Relaxed structures from a DFT study of the N vacancy at the I2 stacking fault on (0001) in GaN (P63mc)

They can include metastable forms and reference structures, such as a clean host or a free molecule. Learned potentials proposed many of the starting structures, and made any amorphous part.

A guest at one site (Ga120N119, charge +1), relaxed in r2SCAN:
239
Lattice="9.551 -5.5143 0 0 11.0286 0 -1.5918 -0.9191 25.9299" pbc="T T T"
N 4.775 -2.756 1.944
N 7.965 -2.775 1.943
N 3.166 0.004 1.943
N 6.368 0 1.945
N 1.587 2.74 1.943
N 4.777 2.758 1.944
N 7.972 2.771 1.943
N 0 5.513 1.944
N 3.184 5.515 1.945
N 6.386 5.519 1.943
N 1.58 8.286 1.943
Ga 6.362 -3.673 2.593
Ga 1.6 -0.923 2.593
Ga 4.776 -0.921 2.591
Ga 7.962 -0.918 2.591
Ga 0 1.847 2.593
Ga 3.19 1.842 2.593
Ga 6.366 1.84 2.591
Ga 1.59 4.597 2.591
Ga 4.776 4.593 2.591
Ga 7.952 4.591 2.593
Ga 0 7.346 2.593
Ga 3.186 7.354 2.591
N 6.365 -3.674 4.536
N 1.582 -0.913 4.525
N 4.773 -0.917 4.535
N 7.96 -0.922 4.535
N 0 1.826 4.525
N 3.187 1.84 4.536
N 6.371 1.841 4.535
N 1.592 4.592 4.535
N 4.779 4.597 4.535
N 7.97 4.602 4.525
N 0 7.35 4.536
N 3.181 7.355 4.535
Ga 4.772 -2.755 5.187
Ga 7.953 -2.757 5.185
Ga 0 0 5.2
Ga 3.187 0.006 5.185
Ga 6.368 0 5.185
Ga 1.599 2.758 5.185
Ga 4.779 2.76 5.187
Ga 7.963 2.752 5.185
Ga 0 5.511 5.187
Ga 3.184 5.515 5.185
Ga 6.364 5.52 5.185
Ga 1.589 8.266 5.185
N 4.776 -2.757 7.13
N 7.962 -2.758 7.126
N 0 0 7.134
N 3.182 -0.001 7.126
N 6.368 0 7.129
N 1.59 2.756 7.126
N 4.776 2.757 7.13
N 7.96 2.76 7.126
N 0 5.515 7.13
N 3.184 5.515 7.129
N 6.37 5.514 7.126
N 1.592 8.275 7.126
Ga 6.368 -3.676 7.779
Ga 1.593 -0.919 7.783
Ga 4.776 -0.919 7.778
Ga 7.96 -0.919 7.778
Ga 0 1.84 7.783
Ga 3.184 1.838 7.779
Ga 6.368 1.839 7.778
Ga 1.592 4.596 7.778
Ga 4.776 4.596 7.778
Ga 7.959 4.595 7.783
Ga 0 7.353 7.778
Ga 3.184 7.353 7.778
N 6.368 -3.676 9.724
N 1.592 -0.919 9.726
N 4.775 -0.918 9.724
N 7.959 -0.919 9.724
N 0 1.839 9.726
N 3.184 1.838 9.724
N 6.369 1.839 9.724
N 1.592 4.595 9.724
N 4.776 4.596 9.724
N 7.96 4.596 9.726
N 0 7.353 9.724
N 3.183 7.353 9.724
Ga 4.776 -2.757 10.369
Ga 7.959 -2.757 10.371
Ga 0 0 10.372
Ga 3.184 0.001 10.371
Ga 6.368 0 10.369
Ga 1.593 2.758 10.371
Ga 4.776 2.758 10.369
Ga 7.96 2.757 10.371
Ga 0 5.514 10.369
Ga 3.184 5.515 10.369
Ga 6.367 5.515 10.371
Ga 1.592 8.271 10.371
N 4.776 -2.757 12.319
N 7.959 -2.757 12.32
N 0 0 12.321
N 3.184 0.001 12.32
N 6.368 0 12.319
N 1.592 2.758 12.32
N 4.776 2.758 12.319
N 7.96 2.757 12.32
N 0 5.515 12.319
N 3.184 5.515 12.319
N 6.368 5.515 12.32
N 1.592 8.272 12.32
Ga 7.959 -4.595 12.964
Ga 3.184 -1.838 12.964
Ga 6.367 -1.838 12.964
Ga 1.592 0.92 12.964
Ga 4.776 0.92 12.964
Ga 7.96 0.919 12.964
Ga 0 3.677 12.964
Ga 3.184 3.677 12.964
Ga 6.368 3.677 12.964
Ga 1.592 6.433 12.964
Ga 4.776 6.434 12.964
Ga 0 9.191 12.964
N 7.96 -4.595 14.917
N 3.184 -1.838 14.917
N 6.368 -1.838 14.917
N 1.592 0.92 14.917
N 4.776 0.92 14.917
N 7.96 0.919 14.917
N 0 3.677 14.917
N 3.184 3.677 14.917
N 6.368 3.677 14.917
N 1.592 6.434 14.917
N 4.776 6.434 14.917
N 0 9.191 14.917
Ga 6.368 -3.676 15.558
Ga 1.592 -0.919 15.559
Ga 4.776 -0.919 15.558
Ga 7.959 -0.919 15.558
Ga 0 1.839 15.559
Ga 3.184 1.839 15.558
Ga 6.368 1.839 15.558
Ga 1.592 4.596 15.558
Ga 4.776 4.596 15.558
Ga 7.959 4.596 15.559
Ga 0 7.353 15.558
Ga 3.184 7.353 15.558
N 6.368 -3.676 17.513
N 1.592 -0.919 17.513
N 4.776 -0.919 17.512
N 7.96 -0.919 17.513
N 0 1.838 17.513
N 3.184 1.839 17.513
N 6.368 1.839 17.513
N 1.592 4.596 17.512
N 4.776 4.596 17.513
N 7.96 4.596 17.513
N 0 7.353 17.513
N 3.184 7.353 17.513
Ga 7.96 -4.595 18.148
Ga 3.184 -1.838 18.147
Ga 6.368 -1.838 18.147
Ga 1.592 0.919 18.148
Ga 4.776 0.919 18.147
Ga 7.96 0.92 18.148
Ga 0 3.677 18.147
Ga 3.184 3.677 18.147
Ga 6.368 3.677 18.148
Ga 1.592 6.434 18.147
Ga 4.776 6.434 18.148
Ga 0 9.191 18.148
N 7.96 -4.595 20.106
N 3.184 -1.837 20.105
N 6.368 -1.838 20.105
N 1.592 0.919 20.106
N 4.776 0.92 20.105
N 7.96 0.92 20.106
N 0.001 3.676 20.105
N 3.184 3.677 20.105
N 6.368 3.677 20.106
N 1.592 6.434 20.105
N 4.776 6.434 20.106
N 0 9.191 20.106
Ga 6.368 -3.675 20.737
Ga 1.593 -0.919 20.737
Ga 4.776 -0.919 20.736
Ga 7.96 -0.919 20.736
Ga 0.001 1.839 20.737
Ga 3.185 1.839 20.736
Ga 6.368 1.838 20.737
Ga 1.592 4.596 20.736
Ga 4.776 4.596 20.737
Ga 7.96 4.596 20.734
Ga 0.001 7.353 20.737
Ga 3.184 7.353 20.736
N 6.369 -3.677 22.699
N 1.591 -0.919 22.699
N 4.776 -0.919 22.696
N 7.96 -0.919 22.695
N -0.001 1.838 22.699
N 3.184 1.839 22.695
N 6.368 1.84 22.699
N 1.592 4.596 22.696
N 4.777 4.595 22.699
N 7.96 4.596 22.701
N 0 7.354 22.699
N 3.184 7.353 22.695
Ga 7.96 -4.594 23.32
Ga 3.185 -1.838 23.326
Ga 6.368 -1.836 23.326
Ga 1.594 0.921 23.326
Ga 4.775 0.919 23.327
Ga 7.96 0.917 23.326
Ga 0.001 3.678 23.326
Ga 3.183 3.676 23.327
Ga 6.367 3.676 23.32
Ga 1.593 6.433 23.327
Ga 4.774 6.435 23.326
Ga 0.001 9.191 23.32
N 7.96 -4.599 25.303
N 3.182 -1.836 25.286
N 6.368 -1.84 25.286
N 1.594 0.921 25.285
N 4.778 0.921 25.286
N 7.96 0.917 25.285
N 0 3.674 25.286
N 3.186 3.678 25.286
N 6.372 3.679 25.303
N 1.59 6.435 25.286
N 4.774 6.435 25.285
N -0.004 9.193 25.303
Ga 3.181 -3.674 25.919
Ga 6.359 -3.673 25.917
Ga 1.599 -0.912 25.917
Ga 4.776 -0.919 25.918
Ga 0.009 1.841 25.917
Ga 3.187 1.84 25.919
Ga 6.37 1.829 25.917
Ga -1.591 4.592 25.919
Ga 1.592 4.596 25.918
Ga 4.769 4.602 25.917
Ga 7.96 4.596 25.878
Ga -0.002 7.344 25.917

A guest at one site (Ga120N119, charge +1), relaxed in r2SCAN:
239
Lattice="9.551 -5.5143 0 0 11.0286 0 -1.5918 -0.9191 25.9299" pbc="T T T"
Ga 7.959 -2.754 -0.001
Ga 3.183 -0.009 0
Ga 6.372 -0.003 0.001
Ga 9.548 -0.001 -0.001
Ga 1.584 2.762 0
Ga 4.782 2.762 0.001
Ga 7.958 2.76 -0.001
Ga 3.183 5.521 0.001
Ga 6.369 5.513 -0.001
Ga 9.545 5.511 0.001
Ga 1.594 8.271 -0.001
Ga 4.772 8.271 -0.001
N 4.775 -2.753 1.943
N 7.962 -2.758 1.943
N -0.003 -0.001 1.943
N 3.183 0.012 1.932
N 6.37 -0.001 1.943
N 1.602 2.751 1.932
N 4.765 2.751 1.933
N 7.955 2.756 1.943
N 0.003 5.512 1.943
N 3.183 5.518 1.943
N 6.364 5.513 1.943
N 1.592 8.275 1.943
Ga 6.367 -3.676 2.592
Ga 1.585 -0.919 2.592
Ga 4.782 -0.919 2.593
Ga 7.962 -0.921 2.595
Ga -0.004 1.833 2.592
Ga 3.183 1.838 2.608
Ga 6.37 1.833 2.593
Ga 1.595 4.601 2.592
Ga 4.772 4.601 2.592
Ga 7.955 4.594 2.595
Ga 0 7.353 2.592
Ga 3.183 7.357 2.595
N 6.367 -3.676 4.536
N 1.594 -0.917 4.534
N 4.773 -0.917 4.534
N 7.959 -0.919 4.538
N 0.002 1.839 4.534
N 3.183 1.838 4.542
N 6.365 1.839 4.534
N 1.592 4.593 4.534
N 4.775 4.593 4.534
N 7.959 4.596 4.538
N 0 7.353 4.536
N 3.183 7.352 4.538
Ga 4.775 -2.757 5.186
Ga 7.959 -2.757 5.186
Ga 0 0 5.186
Ga 3.183 -0.001 5.191
Ga 6.367 0 5.186
Ga 1.59 2.758 5.191
Ga 4.776 2.758 5.191
Ga 7.959 2.757 5.186
Ga 0 5.515 5.186
Ga 3.183 5.514 5.186
Ga 6.367 5.515 5.186
Ga 1.592 8.272 5.186
N 4.776 -2.756 7.131
N 7.96 -2.758 7.131
N 0 0 7.131
N 3.184 0 7.134
N 6.367 0 7.131
N 1.592 2.757 7.134
N 4.775 2.757 7.134
N 7.959 2.757 7.131
N 0.001 5.514 7.131
N 3.184 5.514 7.131
N 6.367 5.514 7.131
N 1.592 8.272 7.131
Ga 6.367 -3.676 7.778
Ga 1.591 -0.919 7.78
Ga 4.776 -0.919 7.78
Ga 7.959 -0.919 7.778
Ga 0 1.838 7.78
Ga 3.184 1.838 7.781
Ga 6.368 1.838 7.78
Ga 1.592 4.596 7.78
Ga 4.775 4.596 7.78
Ga 7.959 4.595 7.778
Ga 0 7.353 7.778
Ga 3.184 7.353 7.778
N 6.367 -3.676 9.727
N 1.592 -0.919 9.728
N 4.776 -0.919 9.728
N 7.959 -0.919 9.726
N 0 1.838 9.728
N 3.184 1.838 9.728
N 6.367 1.838 9.728
N 1.592 4.595 9.728
N 4.776 4.595 9.728
N 7.959 4.595 9.726
N 0 7.352 9.727
N 3.184 7.352 9.726
Ga 4.776 -2.757 10.368
Ga 7.959 -2.757 10.368
Ga 0 0 10.369
Ga 3.184 0 10.369
Ga 6.368 0 10.369
Ga 1.592 2.757 10.369
Ga 4.776 2.757 10.369
Ga 7.959 2.757 10.368
Ga 0 5.514 10.368
Ga 3.184 5.515 10.369
Ga 6.368 5.514 10.368
Ga 1.592 8.271 10.368
N 4.776 -2.757 12.322
N 7.959 -2.757 12.322
N 0 0 12.322
N 3.184 0 12.322
N 6.367 0 12.322
N 1.592 2.757 12.322
N 4.776 2.757 12.322
N 7.959 2.757 12.322
N 0 5.514 12.322
N 3.184 5.514 12.322
N 6.368 5.514 12.322
N 1.592 8.271 12.322
Ga 7.959 -4.595 12.962
Ga 3.184 -1.838 12.962
Ga 6.367 -1.838 12.962
Ga 1.592 0.919 12.962
Ga 4.776 0.919 12.962
Ga 7.959 0.919 12.962
Ga 0 3.676 12.962
Ga 3.184 3.676 12.962
Ga 6.368 3.676 12.962
Ga 1.592 6.433 12.962
Ga 4.776 6.433 12.962
Ga 0 9.19 12.962
N 7.959 -4.595 14.918
N 3.184 -1.838 14.918
N 6.367 -1.838 14.918
N 1.592 0.919 14.919
N 4.775 0.919 14.918
N 7.959 0.919 14.918
N 0 3.676 14.918
N 3.184 3.676 14.918
N 6.368 3.676 14.918
N 1.592 6.433 14.918
N 4.776 6.433 14.918
N 0 9.19 14.918
Ga 6.367 -3.677 15.556
Ga 1.592 -0.919 15.556
Ga 4.775 -0.919 15.556
Ga 7.959 -0.919 15.556
Ga 0 1.838 15.556
Ga 3.184 1.838 15.556
Ga 6.367 1.838 15.556
Ga 1.592 4.595 15.556
Ga 4.775 4.595 15.556
Ga 7.959 4.595 15.556
Ga 0 7.352 15.556
Ga 3.184 7.352 15.556
N 6.368 -3.677 17.513
N 1.592 -0.919 17.514
N 4.775 -0.919 17.514
N 7.96 -0.919 17.513
N 0 1.838 17.514
N 3.183 1.838 17.514
N 6.367 1.838 17.513
N 1.592 4.595 17.514
N 4.775 4.595 17.513
N 7.959 4.595 17.514
N 0 7.353 17.513
N 3.184 7.353 17.513
Ga 7.959 -4.595 18.145
Ga 3.184 -1.839 18.145
Ga 6.368 -1.839 18.144
Ga 1.592 0.919 18.142
Ga 4.776 0.919 18.145
Ga 7.959 0.919 18.144
Ga 0 3.676 18.145
Ga 3.184 3.676 18.145
Ga 6.367 3.676 18.144
Ga 1.592 6.434 18.144
Ga 4.775 6.433 18.144
Ga 0 9.19 18.145
N 7.96 -4.595 20.107
N 3.182 -1.837 20.107
N 6.367 -1.838 20.103
N 1.592 0.919 20.109
N 4.774 0.919 20.107
N 7.959 0.919 20.103
N 0 3.675 20.107
N 3.183 3.675 20.107
N 6.367 3.676 20.103
N 1.592 6.434 20.103
N 4.775 6.433 20.103
N 0.001 9.191 20.107
Ga 6.366 -3.676 20.734
Ga 1.592 -0.92 20.727
Ga 4.777 -0.92 20.734
Ga 7.958 -0.918 20.734
Ga -0.001 1.838 20.728
Ga 3.184 1.838 20.727
Ga 6.368 1.839 20.734
Ga 1.592 4.597 20.734
Ga 4.776 4.596 20.734
Ga 7.957 4.594 20.734
Ga 0 7.351 20.734
Ga 3.184 7.351 20.734
N 6.369 -3.677 22.694
N 1.591 -0.914 22.71
N 4.777 -0.92 22.692
N 7.961 -0.92 22.694
N 0.004 1.836 22.71
N 3.179 1.836 22.71
N 6.365 1.837 22.694
N 1.591 4.598 22.692
N 4.773 4.594 22.694
N 7.957 4.594 22.692
N 0 7.355 22.694
N 3.183 7.355 22.694
Ga 7.952 -4.602 23.325
Ga 3.192 -1.841 23.325
Ga 6.37 -1.84 23.327
Ga 1.592 0.919 23.285
Ga 4.782 0.913 23.325
Ga 7.959 0.919 23.326
Ga 0.002 3.685 23.325
Ga 3.181 3.685 23.325
Ga 6.364 3.675 23.327
Ga 1.591 6.437 23.327
Ga 4.775 6.433 23.326
Ga -0.009 9.188 23.325
N 7.977 -4.599 25.28
N 3.177 -1.82 25.28
N 6.368 -1.839 25.281
N 4.756 0.915 25.28
N 7.959 0.919 25.282
N 0.012 3.663 25.28
N 3.17 3.663 25.28
N 6.365 3.676 25.281
N 1.591 6.435 25.281
N 4.775 6.434 25.282
N 0.005 9.209 25.28
